Relaxed structures from a DFT study of S at the asymmetric 82° grain boundary (-1 3 -2)/(-1 0 1) in C54 TiSi2

They can include metastable forms and reference structures, such as a clean host or a free molecule. Learned potentials proposed many of the starting structures, and made any amorphous part.

A form of the boundary (S8Si120Ti60), relaxed in r2SCAN:
188
Lattice="8.2465 0 0.003 0.0123 9.7648 0.0091 2.0906 2.4278 33.2327" pbc="T T T"
Si 5.517 6.398 0.506
Ti 8.256 6.421 0.547
Si 3.457 8.834 0.516
Ti 6.198 8.846 0.548
Si 2.737 6.424 0.575
Si 0.674 8.882 0.575
Si 3.465 2.051 1.5
Ti 6.216 2.063 1.526
Si 1.403 4.505 1.486
Ti 4.143 4.503 1.511
Si 6.875 4.518 1.537
Si 0.69 2.084 1.568
Si 7.595 0.219 2.639
Si 4.799 0.272 2.627
Si 1.399 7.583 2.579
Ti 4.139 7.59 2.613
Si 6.858 7.589 2.644
Ti 2.081 0.248 2.664
Si 7.595 3.192 3.546
Si 5.511 5.635 3.481
Ti 2.078 3.225 3.601
Si 4.855 3.187 3.574
Si 2.718 5.715 3.561
Ti 8.268 5.682 3.583
Si 5.486 8.768 4.649
Si 3.49 1.382 4.709
Ti 6.219 1.424 4.831
Si 0.678 1.458 4.833
Ti 8.271 8.736 4.826
Si 2.725 8.805 4.857
Si 3.583 4.276 5.322
Si 6.744 6.837 5.406
Si 1.517 6.768 5.459
Si 0.641 4.367 5.615
Ti 6.197 4.41 5.64
Ti 4.131 6.799 5.643
Si 7.645 2.642 6.85
Ti 2.126 2.705 6.762
Ti 4.183 9.857 6.862
Si 1.496 9.972 6.899
Si 4.857 2.563 6.951
Si 6.919 10.106 7.051
Si 8.135 7.975 7.262
Si 1.912 5.448 7.444
Si 7.37 5.582 7.426
Si 4.294 4.84 7.553
S 4.915 7.646 7.648
Ti 8.245 1.645 9.144
S 2.235 2.681 9.108
Ti 6.275 4.034 9.091
Si 5.535 1.634 9.237
Ti 6.219 8.937 9.22
S 3.847 9.891 9.203
Ti 8.482 6.562 9.354
Si 0.684 9.055 9.399
Si 0.629 4.131 9.529
Si 5.736 6.455 9.565
S 2.82 6.593 9.613
Si 4.838 2.964 11.305
Ti 4.098 5.4 11.339
Si 7.549 2.85 11.377
Ti 2.084 2.918 11.443
Si 6.974 5.268 11.411
Ti 2.074 7.823 11.416
Si 7.56 7.772 11.412
Si 6.946 10.202 11.365
Ti 4.174 10.263 11.431
Si 4.92 7.819 11.512
Si 1.4 10.273 11.475
Si 1.364 5.323 11.552
Ti 6.198 1.758 13.431
Si 3.403 1.765 13.507
Si 8.973 1.758 13.527
Si 2.826 4.194 13.522
Si 5.455 4.197 13.478
Ti 8.241 4.186 13.481
Si 3.42 6.631 13.497
Ti 6.223 6.632 13.456
Si 2.827 9.078 13.519
Ti 8.285 9.083 13.469
Si 8.982 6.637 13.562
Si 5.526 9.083 13.558
Si 1.368 3.039 15.577
Ti 4.142 3.04 15.575
Si 6.921 3.017 15.553
Ti 2.093 5.482 15.578
Si 4.881 5.48 15.573
Si 7.544 5.458 15.576
Si 1.377 7.922 15.598
Ti 4.155 7.922 15.58
Si 6.944 7.897 15.572
Si 7.56 10.339 15.566
Ti 2.1 10.365 15.583
Si 4.87 10.364 15.589
Si 5.492 1.86 17.641
Ti 8.262 1.859 17.646
Ti 6.207 4.301 17.649
Si 8.985 4.301 17.632
Si 2.802 1.885 17.664
Si 3.418 4.327 17.658
Si 5.481 6.744 17.656
Ti 8.268 6.742 17.652
Si 2.818 6.766 17.654
Si 3.441 9.207 17.676
Ti 6.219 9.184 17.655
Si 8.993 9.185 17.652
Si 4.835 3.14 19.671
Si 7.535 3.146 19.711
Si 1.379 5.587 19.668
Si 6.942 5.593 19.733
Ti 2.121 8.038 19.749
Si 7.535 8.03 19.708
Si 1.388 10.466 19.703
Si 6.959 10.458 19.723
Ti 2.077 3.141 19.76
Ti 4.139 5.592 19.773
Si 4.907 8.027 19.752
Ti 4.164 10.466 19.798
Si 5.441 4.404 21.718
Si 8.997 6.9 21.678
Ti 6.187 1.961 21.799
Si 8.961 1.95 21.755
Ti 8.287 4.401 21.813
Si 2.801 4.452 21.817
Si 3.387 6.955 21.819
Ti 8.277 9.305 21.786
Si 3.415 2.022 21.865
Ti 6.264 6.824 21.891
Si 5.524 9.26 21.925
Si 2.812 9.374 21.853
S 7.541 5.631 23.617
Si 4.625 5.769 23.664
Si 9.732 8.093 23.701
Si 9.677 3.169 23.831
Ti 1.879 5.662 23.875
S 6.514 2.333 24.027
Ti 4.143 3.287 24.01
Si 4.826 10.589 23.992
Ti 4.087 8.19 24.138
S 8.126 9.543 24.121
Ti 2.116 10.578 24.086
S 5.446 4.578 25.581
Si 6.067 7.384 25.677
Si 2.991 6.642 25.804
Si 8.45 6.776 25.786
Si 2.226 4.248 25.967
Si 3.443 2.118 26.178
Si 8.865 2.251 26.331
Si 5.505 9.66 26.279
Ti 6.179 2.366 26.368
Si 2.717 9.581 26.38
Ti 8.235 9.519 26.468
Ti 6.23 5.425 27.587
Ti 4.165 7.813 27.59
Si 9.721 7.856 27.615
Si 3.617 5.387 27.823
Si 8.844 5.456 27.771
Si 6.778 7.947 27.908
Si 7.637 3.419 28.372
Ti 2.091 3.487 28.403
Ti 4.142 10.8 28.399
Si 9.683 10.766 28.397
Si 6.871 10.841 28.521
Si 4.876 3.456 28.58
Ti 2.093 6.541 29.647
Ti 8.283 8.998 29.629
Si 7.643 6.509 29.669
Si 4.851 6.589 29.748
Si 2.766 9.032 29.684
Si 5.506 9.037 29.656
Si 2.754 2.24 30.582
Si 3.503 4.634 30.585
Ti 6.223 4.634 30.617
Si 5.563 11.951 30.603
Ti 8.281 11.976 30.565
Si 8.963 4.64 30.651
Si 3.486 7.706 31.692
Ti 6.219 7.721 31.718
Si 8.959 7.718 31.744
Si 9.671 10.14 31.662
Ti 4.146 10.16 31.703
Si 6.897 10.172 31.73
Si 9.688 3.341 32.654
Ti 4.164 3.378 32.682
Si 6.904 3.39 32.713
Ti 2.105 5.803 32.683
Si 4.844 5.826 32.724
Si 7.625 5.8 32.654

A form of the boundary (S8Si120Ti60), relaxed in r2SCAN:
188
Lattice="8.2465 0 0.0005 0.0123 9.7648 0.0053 2.2177 2.3602 33.272" pbc="T T T"
Si 5.518 6.397 0.507
Ti 8.259 6.418 0.543
Si 3.457 8.835 0.516
Ti 6.198 8.846 0.547
Si 2.737 6.425 0.577
Si 0.675 8.881 0.576
Si 3.462 2.056 1.5
Ti 6.217 2.065 1.526
Si 1.403 4.508 1.489
Ti 4.143 4.504 1.512
Si 6.878 4.519 1.539
Si 0.69 2.086 1.57
Si 7.593 0.216 2.636
Si 4.795 0.274 2.617
Si 1.4 7.578 2.576
Ti 4.14 7.588 2.615
Si 6.863 7.583 2.64
Ti 2.08 0.248 2.663
Si 7.595 3.192 3.548
Si 5.509 5.631 3.478
Ti 2.085 3.226 3.595
Si 4.848 3.194 3.58
Si 2.722 5.714 3.58
Ti 8.276 5.681 3.597
Si 5.488 8.774 4.626
Si 3.489 1.387 4.702
Ti 6.221 1.432 4.834
Si 0.687 1.459 4.83
Ti 8.267 8.738 4.825
Si 2.724 8.804 4.86
Si 3.576 4.274 5.359
Si 6.737 6.837 5.397
Si 1.517 6.766 5.486
Si 0.656 4.348 5.608
Ti 6.181 4.412 5.639
Ti 4.134 6.806 5.64
Ti 2.131 2.69 6.774
Ti 4.21 9.876 6.832
Si 7.655 2.666 6.871
Si 1.498 9.966 6.883
Si 4.859 2.601 6.977
Si 6.957 10.137 7.044
Si 8.039 7.964 7.245
Si 7.346 5.569 7.404
Si 1.906 5.431 7.474
Si 4.271 4.903 7.618
S 5.023 7.681 7.593
Ti 8.299 1.587 9.135
S 2.295 2.639 9.114
Ti 6.291 4.055 9.118
S 2.428 7.44 9.182
Ti 6.322 8.938 9.217
S 4 9.975 9.18
Si 5.633 1.665 9.288
Ti 8.377 6.511 9.362
Si 0.823 9.001 9.382
Si 0.691 4.105 9.505
Si 5.702 6.468 9.596
Si 4.903 2.945 11.34
Si 7.608 2.829 11.384
Ti 2.151 2.876 11.445
Ti 4.189 5.345 11.433
Si 7.026 5.26 11.412
Si 7.612 7.765 11.43
Si 7.015 10.187 11.38
Si 1.453 5.312 11.503
Ti 2.135 7.748 11.463
Si 4.883 7.779 11.515
Si 1.462 10.202 11.473
Ti 4.231 10.234 11.45
Ti 6.267 1.722 13.448
Si 3.461 1.73 13.531
Si 9.033 1.722 13.538
Si 2.883 4.16 13.539
Si 5.514 4.159 13.497
Ti 8.314 4.155 13.475
Si 3.479 6.596 13.537
Ti 6.259 6.596 13.471
Si 2.879 9.054 13.539
Ti 8.333 9.051 13.488
Si 9.031 6.597 13.567
Si 5.579 9.049 13.558
Si 1.423 3.001 15.599
Ti 4.2 3.003 15.602
Si 6.982 2.969 15.574
Ti 2.153 5.442 15.606
Si 4.939 5.44 15.596
Si 7.605 5.411 15.585
Si 1.435 7.882 15.609
Ti 4.209 7.887 15.609
Si 6.994 7.852 15.584
Ti 2.159 10.326 15.606
Si 4.928 10.326 15.603
Si 7.617 10.296 15.588
Si 2.861 1.848 17.683
Si 5.551 1.818 17.668
Ti 8.319 1.818 17.664
Si 3.485 4.291 17.687
Ti 6.269 4.256 17.661
Si 9.044 4.261 17.662
Si 2.873 6.733 17.685
Si 5.539 6.703 17.674
Ti 8.325 6.701 17.664
Ti 6.278 9.14 17.669
Si 9.055 9.142 17.671
Si 3.497 9.174 17.697
Si 4.899 3.094 19.713
Si 7.6 3.089 19.731
Si 1.447 5.546 19.703
Si 7 5.547 19.733
Si 7.595 7.983 19.731
Si 1.445 10.421 19.732
Si 7.017 10.413 19.74
Ti 2.146 3.093 19.783
Ti 4.22 5.547 19.8
Ti 2.164 7.988 19.796
Si 4.964 7.984 19.773
Ti 4.212 10.422 19.823
Ti 6.247 1.909 21.82
Si 9.017 1.941 21.797
Si 2.867 4.378 21.84
Si 5.595 4.364 21.756
Ti 8.343 4.395 21.808
Ti 6.29 6.799 21.838
Si 9.026 6.832 21.768
Ti 8.328 9.267 21.825
Si 3.464 1.956 21.891
Si 3.453 6.883 21.859
Si 5.575 9.198 21.931
Si 2.87 9.314 21.887
Si 4.777 5.675 23.675
Si 9.788 8.038 23.766
Si 9.655 3.142 23.888
Ti 2.101 5.632 23.909
Si 4.846 10.479 23.983
S 6.478 2.169 24.09
Ti 4.156 3.205 24.054
S 8.051 4.704 24.089
Ti 2.179 10.556 24.136
Ti 4.188 8.088 24.153
S 8.184 9.504 24.156
S 5.455 4.462 25.678
Si 6.208 7.24 25.653
Si 8.573 6.712 25.797
Si 3.132 6.574 25.866
Si 2.439 4.179 26.026
Si 3.522 2.006 26.226
Si 5.619 9.543 26.294
Si 8.98 2.177 26.388
Ti 6.268 2.267 26.439
Si 2.824 9.477 26.399
Ti 8.347 9.453 26.496
Ti 6.344 5.337 27.631
Ti 4.297 7.732 27.631
Si 9.822 7.796 27.663
Si 8.962 5.378 27.785
Si 3.742 5.306 27.874
Si 6.903 7.869 27.911
Si 7.754 3.339 28.411
Ti 2.212 3.405 28.445
Ti 4.257 10.712 28.436
Si 9.791 10.684 28.44
Si 4.99 3.37 28.644
Si 6.989 10.756 28.569
Si 7.757 6.429 29.69
Ti 2.203 6.462 29.674
Si 5.63 8.949 29.69
Ti 8.394 8.917 29.675
Si 2.883 8.951 29.723
Si 4.97 6.512 29.793
Si 3.616 4.561 30.631
Si 2.885 11.927 30.634
Ti 8.398 11.895 30.608
Ti 6.338 4.555 30.655
Si 9.078 4.565 30.695
Si 5.684 11.869 30.653
Si 3.601 7.625 31.732
Ti 4.261 10.079 31.745
Si 9.789 10.057 31.701
Ti 6.336 7.639 31.758
Si 9.076 7.635 31.781
Si 7.016 10.088 31.771
Ti 4.281 3.298 32.724
Si 9.804 3.262 32.695
Ti 2.219 5.725 32.728
Si 7.742 5.719 32.693
Si 7.022 3.308 32.754
Si 4.96 5.746 32.763

A form of the boundary (S8Si120Ti60), relaxed in r2SCAN:
188
Lattice="8.2465 0 0.0008 0.0123 9.7648 0.0075 2.0139 2.7664 33.2533" pbc="T T T"
Si 5.521 6.393 0.505
Ti 8.262 6.411 0.544
Si 3.459 8.826 0.508
Ti 6.201 8.842 0.535
Si 2.742 6.419 0.571
Si 0.676 8.874 0.567
Si 3.465 2.063 1.503
Ti 6.201 2.075 1.541
Si 1.409 4.506 1.489
Ti 4.148 4.509 1.522
Si 6.878 4.523 1.546
Si 0.675 2.096 1.572
Ti 2.07 0.249 2.624
Si 4.796 0.268 2.615
Si 1.407 7.568 2.581
Ti 4.144 7.576 2.613
Si 6.874 7.574 2.628
Si 7.591 9.982 2.629
Si 5.54 5.637 3.516
Ti 2.073 3.226 3.587
Si 4.828 3.239 3.626
Si 7.586 3.212 3.576
Si 2.734 5.689 3.576
Ti 8.278 5.681 3.596
Si 5.49 8.776 4.65
Si 3.473 1.379 4.666
Si 2.729 8.775 4.737
Si 0.657 1.442 4.781
Ti 6.2 1.428 4.802
Ti 8.269 8.741 4.805
Si 3.477 4.273 5.495
Si 6.773 6.868 5.492
Si 0.763 4.408 5.648
Si 1.534 6.763 5.561
Ti 4.152 6.783 5.597
Ti 6.187 4.459 5.719
Ti 2.091 2.551 6.73
Si 7.645 2.675 6.801
Ti 4.087 9.887 6.83
Si 4.794 2.61 6.88
Si 1.398 9.923 6.948
Si 6.772 10.187 7.075
Si 8.002 7.993 7.305
Si 7.815 5.498 7.42
Si 2.617 7.823 7.476
Si 5.388 7.766 7.46
S 4.707 5.403 7.566
S 2.208 3.045 9.003
Ti 6.243 4.207 9.049
Ti 8.223 1.773 9.14
S 3.85 10.019 9.182
Si 5.527 1.829 9.264
Ti 6.205 9.098 9.32
S 2.632 6.696 9.412
Ti 8.35 6.736 9.477
Si 0.611 9.197 9.474
Si 8.786 4.306 9.553
Si 5.698 6.673 9.632
Si 4.802 3.153 11.304
Ti 4.046 5.59 11.347
Si 7.528 3.015 11.383
Ti 2.064 3.089 11.42
Si 6.924 5.419 11.434
Ti 2.033 7.965 11.389
Ti 4.148 10.439 11.408
Si 6.917 10.383 11.392
Si 7.478 7.935 11.475
Si 4.848 7.999 11.55
Si 1.39 10.439 11.455
Si 1.305 5.493 11.571
Ti 6.164 1.931 13.444
Si 3.372 1.925 13.502
Si 8.947 1.93 13.517
Ti 8.204 4.35 13.491
Si 2.777 4.35 13.524
Si 5.417 4.359 13.484
Si 3.38 6.789 13.505
Ti 6.16 6.793 13.492
Si 2.777 9.239 13.508
Ti 8.245 9.262 13.489
Si 8.933 6.807 13.576
Si 5.492 9.257 13.568
Si 1.32 3.202 15.585
Ti 4.095 3.2 15.581
Si 6.877 3.184 15.571
Ti 2.052 5.647 15.588
Si 4.838 5.642 15.586
Si 7.5 5.626 15.587
Si 1.335 8.087 15.605
Ti 4.107 8.088 15.586
Si 6.901 8.068 15.588
Ti 2.062 10.528 15.585
Si 4.828 10.53 15.599
Si 7.523 10.51 15.581
Si 8.941 4.469 17.646
Si 2.753 2.047 17.67
Si 5.447 2.027 17.652
Ti 8.214 2.029 17.666
Si 3.375 4.489 17.663
Ti 6.169 4.468 17.665
Si 2.776 6.931 17.664
Si 5.438 6.915 17.665
Ti 8.224 6.91 17.663
Si 3.399 9.373 17.68
Ti 6.181 9.357 17.67
Si 8.956 9.355 17.666
Si 4.784 3.3 19.683
Si 7.499 3.317 19.743
Si 1.343 5.749 19.675
Si 6.896 5.767 19.746
Si 7.498 8.206 19.727
Si 1.329 10.627 19.734
Si 6.904 10.632 19.749
Ti 2.03 3.295 19.762
Ti 4.115 5.763 19.759
Ti 2.072 8.207 19.76
Si 4.859 8.198 19.767
Ti 4.112 10.626 19.807
Si 5.428 4.558 21.701
Si 8.971 7.063 21.68
Ti 6.127 2.117 21.843
Si 8.886 2.118 21.796
Si 2.798 4.622 21.776
Si 3.351 7.138 21.817
Ti 8.211 9.467 21.831
Si 3.359 2.173 21.859
Ti 8.243 4.592 21.862
Ti 6.23 6.967 21.904
Si 5.473 9.403 21.947
Si 2.748 9.541 21.868
Si 4.578 5.884 23.619
Si 1.49 8.25 23.698
Si 9.665 3.36 23.777
Ti 1.926 5.82 23.773
S 7.644 5.861 23.839
Ti 4.071 3.459 23.931
Si 4.749 10.728 23.987
S 6.426 2.538 24.069
Ti 2.053 10.784 24.111
Ti 4.033 8.35 24.202
S 8.067 9.511 24.248
S 5.569 7.154 25.685
Si 7.659 4.733 25.775
Si 4.888 4.791 25.791
Si 2.461 7.058 25.831
Si 2.273 4.564 25.946
Si 3.504 2.37 26.176
Si 8.878 2.634 26.303
Ti 6.189 2.669 26.421
Si 5.482 9.947 26.371
Si 2.631 9.882 26.45
Ti 8.185 10.006 26.521
Ti 4.088 8.097 27.532
Si 9.512 8.148 27.603
Ti 6.123 5.774 27.654
Si 8.742 5.793 27.69
Si 3.503 5.688 27.759
Si 6.799 8.284 27.756
Ti 2.007 3.816 28.446
Ti 4.076 11.129 28.449
Si 7.547 3.782 28.514
Si 9.619 11.114 28.47
Si 4.786 3.781 28.601
Si 6.803 11.178 28.585
Si 5.448 9.317 29.625
Ti 1.998 6.876 29.655
Si 4.736 6.919 29.735
Si 7.542 6.868 29.675
Si 2.689 9.345 29.675
Ti 8.203 9.331 29.664
Si 2.685 2.575 30.622
Si 3.402 4.983 30.623
Ti 6.132 4.98 30.638
Si 5.479 12.288 30.636
Ti 8.205 12.308 30.627
Si 8.869 4.988 30.67
Si 3.397 8.034 31.705
Ti 6.128 8.048 31.729
Ti 4.075 10.482 31.71
Si 6.811 10.494 31.748
Si 9.601 10.461 31.679
Si 8.867 8.05 31.762
Ti 4.075 3.715 32.716
Si 6.817 3.731 32.743
Si 9.599 3.683 32.684
Ti 2.014 6.146 32.707
Si 7.534 6.137 32.68
Si 4.755 6.164 32.746

A form of the boundary (S8Si120Ti60), relaxed in r2SCAN:
188
Lattice="8.2465 0 -0.0018 0.0123 9.7648 0.0033 2.088 2.8101 33.2122" pbc="T T T"
Si 5.521 6.394 0.506
Ti 8.259 6.415 0.539
Si 3.461 8.827 0.506
Ti 6.198 8.839 0.541
Si 2.745 6.419 0.56
Si 0.683 8.873 0.557
Si 3.462 2.06 1.502
Ti 6.203 2.07 1.544
Si 1.41 4.506 1.483
Ti 4.145 4.512 1.526
Si 0.674 2.092 1.578
Si 6.874 4.525 1.55
Ti 2.074 0.242 2.639
Si 4.795 0.271 2.632
Si 1.402 7.574 2.574
Ti 4.148 7.581 2.613
Si 6.876 7.575 2.636
Si 7.592 9.977 2.643
Si 5.544 5.65 3.537
Si 2.755 5.674 3.527
Ti 2.071 3.23 3.589
Si 4.838 3.24 3.623
Si 7.579 3.208 3.569
Ti 8.273 5.677 3.579
Si 3.476 1.383 4.657
Si 5.527 8.764 4.663
Ti 6.205 1.42 4.799
Si 0.654 1.459 4.779
Ti 8.283 8.74 4.824
Si 2.738 8.769 4.764
Si 3.441 4.301 5.513
Si 1.534 6.73 5.451
Si 6.832 6.858 5.548
Si 0.66 4.418 5.69
Ti 6.167 4.463 5.723
Ti 4.181 6.784 5.656
Ti 2.072 2.59 6.694
Si 4.809 2.606 6.832
Si 7.6 2.651 6.785
Ti 4.11 9.906 6.824
Si 1.359 9.983 6.919
Si 6.877 10.102 7.038
Si 8.352 7.811 7.369
Si 5.486 7.828 7.464
Si 2.724 7.952 7.536
S 4.669 5.38 7.59
Ti 2.152 5.474 7.601
Si 7.768 5.51 7.597
S 2.171 3.245 8.932
Ti 8.261 1.777 9.126
Ti 6.203 4.23 9.107
Si 5.559 1.866 9.237
S 3.884 10.126 9.168
Ti 6.186 9.163 9.349
Si 8.814 9.069 9.445
S 2.769 6.776 9.52
Si 8.676 4.53 9.577
Si 5.903 6.721 9.661
Si 4.827 3.181 11.308
Ti 4.095 5.629 11.336
Si 7.63 7.844 11.281
Si 7.551 2.978 11.383
Ti 2.057 3.138 11.377
Si 6.916 5.361 11.449
Ti 2.061 8.019 11.407
Si 6.944 10.36 11.407
Si 1.385 10.483 11.371
Ti 4.158 10.454 11.408
Si 4.891 8.031 11.537
Si 1.304 5.56 11.57
Ti 6.178 1.946 13.437
Ti 8.273 9.247 13.432
Si 8.985 1.928 13.488
Si 3.383 1.953 13.484
Si 2.787 4.378 13.489
Si 5.446 4.384 13.472
Ti 8.229 4.364 13.477
Si 3.416 6.811 13.487
Ti 6.218 6.812 13.457
Si 2.802 9.268 13.503
Si 5.535 9.268 13.539
Si 8.967 6.821 13.579
Si 7.558 10.515 15.543
Si 1.347 3.218 15.559
Ti 4.123 3.219 15.564
Si 6.91 3.189 15.553
Si 7.53 5.636 15.57
Ti 2.09 5.66 15.572
Si 4.869 5.658 15.566
Si 1.373 8.108 15.591
Ti 4.138 8.102 15.569
Si 6.929 8.078 15.567
Si 4.861 10.546 15.578
Ti 2.095 10.551 15.572
Si 5.479 2.04 17.633
Ti 8.245 2.035 17.639
Si 3.411 4.508 17.645
Ti 6.202 4.484 17.642
Si 8.966 4.478 17.621
Si 5.47 6.928 17.646
Ti 8.249 6.926 17.64
Si 2.81 6.95 17.641
Ti 6.217 9.367 17.648
Si 2.782 2.071 17.669
Si 3.43 9.397 17.658
Si 8.993 9.368 17.652
Si 1.372 5.765 19.633
Si 4.805 3.318 19.673
Si 7.538 3.319 19.708
Si 6.923 5.775 19.724
Ti 2.11 8.222 19.735
Si 4.894 8.202 19.74
Si 7.552 8.208 19.722
Si 6.956 10.633 19.728
Si 1.355 10.658 19.723
Ti 2.067 3.339 19.78
Ti 4.122 5.774 19.754
Ti 4.161 10.64 19.775
Si 9.036 7.026 21.641
Si 5.449 4.555 21.675
Ti 6.182 2.132 21.803
Si 8.955 2.103 21.841
Si 3.396 2.226 21.805
Ti 8.279 4.567 21.805
Si 3.424 7.225 21.763
Ti 8.283 9.448 21.835
Si 2.789 9.608 21.829
Si 2.71 4.742 21.931
Ti 6.245 6.957 21.875
Si 5.513 9.405 21.904
Si 4.437 5.866 23.55
Si 1.664 8.057 23.635
S 7.57 5.81 23.691
Si 1.526 3.517 23.766
Ti 4.154 3.423 23.863
S 6.456 2.461 24.044
Si 4.781 10.721 23.974
Ti 4.137 8.356 24.104
Ti 2.078 10.809 24.086
S 8.169 9.341 24.28
Si 2.572 7.076 25.614
Ti 8.188 7.113 25.61
S 5.671 7.206 25.621
Si 7.616 4.634 25.676
Si 4.854 4.758 25.748
Si 1.988 4.776 25.843
Si 3.463 2.484 26.173
Si 8.98 2.604 26.292
Ti 6.229 2.68 26.388
Si 2.74 9.935 26.427
Si 5.531 9.98 26.379
Ti 8.267 9.996 26.517
Ti 4.173 8.123 27.489
Si 9.68 8.168 27.521
Ti 6.159 5.802 27.556
Si 3.508 5.728 27.664
Si 6.899 8.285 27.699
Si 8.806 5.857 27.761
Ti 2.057 3.846 28.388
Si 7.602 3.817 28.447
Si 9.686 11.128 28.433
Ti 4.135 11.166 28.413
Si 4.813 3.822 28.549
Si 6.864 11.203 28.555
Ti 2.067 6.909 29.633
Si 5.502 9.346 29.589
Si 2.761 9.378 29.642
Ti 8.269 9.356 29.623
Si 4.796 6.936 29.675
Si 7.585 6.912 29.684
Si 2.748 2.609 30.569
Si 3.463 5.011 30.576
Ti 6.192 5.005 30.599
Si 8.938 5.012 30.637
Si 5.545 12.315 30.579
Ti 8.266 12.344 30.573
Si 9.666 10.494 31.633
Si 3.466 8.061 31.661
Ti 6.195 8.074 31.686
Si 8.93 8.08 31.729
Ti 4.137 10.516 31.668
Si 6.878 10.526 31.709
Ti 4.142 3.747 32.671
Si 9.657 3.713 32.655
Si 6.878 3.759 32.706
Ti 2.08 6.171 32.673
Si 4.819 6.192 32.705
Si 7.595 6.167 32.651

The guest in the perfect crystal (SSi96Ti48), relaxed in r2SCAN:
145
Lattice="12.6842 0 0 5.9324 12.5747 0 -0.2075 6.6507 12.6045" pbc="T T T"
Si 8.387 1.782 0.083
Si 6.117 5.948 0.13
Si 16.545 10.175 0.076
Si 12.473 3.949 0.476
Si 10.227 8.139 0.46
Si 7.985 12.32 0.465
Ti 6.138 3.235 0.62
Ti 3.892 7.446 0.63
Ti 14.323 11.627 0.617
Ti 12.475 1.221 1
Ti 10.22 5.413 1.002
Ti 7.994 9.606 1.006
Si 3.888 4.704 1.149
Si 12.078 13.091 1.148
Si 14.32 8.901 1.155
Si 10.22 2.694 1.534
Si 7.978 6.876 1.534
Si 5.728 11.067 1.537
Si 3.893 2.079 1.669
Si 14.325 6.289 1.659
Si 12.082 10.472 1.659
Si 7.976 4.258 2.046
Si 16.15 12.655 2.047
Si 5.713 8.431 2.127
Ti 1.643 3.55 2.165
Ti 12.073 7.746 2.185
Ti 9.822 11.929 2.18
Ti 7.982 1.536 2.585
Ti 5.727 5.724 2.595
Ti 16.162 9.924 2.589
Si 12.067 5.024 2.71
Si 9.834 9.195 2.713
Si 7.581 13.438 2.66
Si 5.72 2.992 3.11
Si 3.476 7.197 3.123
Si 13.918 11.384 3.119
Si 12.043 2.359 3.234
Si 9.828 6.594 3.223
Si 7.577 10.748 3.222
Si 3.485 4.583 3.61
Si 13.916 8.77 3.628
Si 11.67 12.949 3.619
Ti 9.818 3.868 3.75
Ti 5.286 12.225 3.743
Ti 7.586 8.051 3.769
Ti 13.91 6.053 4.158
Ti 11.676 10.218 4.154
Ti 9.398 14.418 4.183
Si 7.586 5.331 4.282
Si 5.31 9.528 4.313
Si 15.761 13.715 4.312
Si 1.105 3.469 4.554
Si 11.666 7.508 4.686
Si 9.481 11.627 4.668
Si 7.547 2.689 4.794
Si 5.332 6.92 4.81
Si 15.756 11.1 4.818
Si 7.272 12.887 4.985
Si 11.628 4.921 5.195
Si 9.432 9.057 5.197
Ti 5.361 4.206 5.321
Ti 3.077 8.376 5.343
Ti 13.517 12.556 5.344
Ti 9.414 6.351 5.728
Ti 7.179 10.477 5.742
Si 3.089 5.694 5.837
Ti 17.616 14.748 5.781
Si 13.519 9.839 5.872
Si 11.289 14 5.863
Si 9.308 3.629 6.206
Si 7.17 7.802 6.267
Si 4.929 12.011 6.284
Si 13.512 7.24 6.377
Si 11.293 11.383 6.387
Si 7.459 14.616 6.407
Si 9.332 15.826 6.417
Si 7.175 5.226 6.769
Si 4.914 9.387 6.789
Si 15.356 13.576 6.805
Ti 0.827 4.528 6.899
Ti 11.264 8.676 6.916
Ti 9.066 12.802 6.883
Ti 4.926 6.666 7.312
Ti 15.36 10.847 7.32
Ti 13.11 15.032 7.317
Si 11.244 6.005 7.457
Si 9.02 10.101 7.454
Si 2.673 8.127 7.84
Si 13.102 12.313 7.842
Si 6.777 11.655 7.939
Si 16.902 16.106 7.891
Si 10.997 16.559 7.896
Si 9.004 7.52 7.961
Si 6.106 14.943 8.162
Si 2.709 5.527 8.339
Si 10.871 13.876 8.334
Si 13.103 9.689 8.352
Ti 8.976 4.816 8.505
Ti 6.757 8.968 8.494
Ti 4.483 13.122 8.592
Ti 8.578 15.319 8.844
Ti 13.104 6.97 8.877
Ti 10.854 11.143 8.883
Si 6.75 6.262 9.037
Si 4.509 10.412 9.042
Si 14.929 14.616 9.058
Si 10.842 8.431 9.415
Si 8.672 12.55 9.376
Si 6.427 16.997 9.444
Si 4.507 7.819 9.544
Si 14.89 11.984 9.547
Si 12.727 16.178 9.569
Si 10.834 5.82 9.948
Si 8.588 9.987 9.931
Ti 2.252 9.279 10.07
Ti 12.683 13.472 10.075
S 6.267 14.036 10.143
Ti 10.442 17.674 10.08
Ti 8.596 7.265 10.463
Ti 6.331 11.505 10.452
Ti 16.834 15.607 10.461
Si 2.258 6.558 10.6
Si 12.677 10.732 10.603
Si 10.43 14.933 10.584
Si 6.345 8.729 10.995
Si 14.524 17.119 11.003
Si 12.677 8.123 11.11
Si 10.45 12.309 11.117
Si 3.968 12.821 11.083
Si 8.223 16.524 11.111
Si 6.348 6.104 11.511
Si 4.089 10.266 11.519
Si 14.518 14.486 11.527
Ti 10.427 9.588 11.644
Ti 8.155 13.773 11.6
Ti 5.928 17.959 11.656
Ti 4.094 7.563 12.044
Ti 12.273 15.947 12.04
Ti 14.504 11.738 12.053
Si 10.427 6.864 12.182
Si 8.171 11.049 12.168
Si 5.865 15.319 12.339
Si 1.839 9.014 12.564
Si 12.269 13.22 12.573
Si 10.046 17.414 12.574
